Relaxed crystal structures

Gd3RuO7 (Cmc21), relaxed in HSE06:
{"group": "Cmc2_1", "cell": {"a": 10.601, "b": 7.447, "c": 7.363}, "sites": [["Gd", "4a", 0, 0.0398, 0], ["Gd", "8b", 0.2248, 0.2959, 0.2591], ["Ru", "4a", 0, 0.4991, 0.5109], ["O", "4a", 0, 0.4151, 0.2607], ["O", "8b", 0.1248, 0.3075, 0.9719], ["O", "8b", 0.1304, 0.3312, 0.5501], ["O", "8b", 0.1332, 0.0224, 0.2584]]}
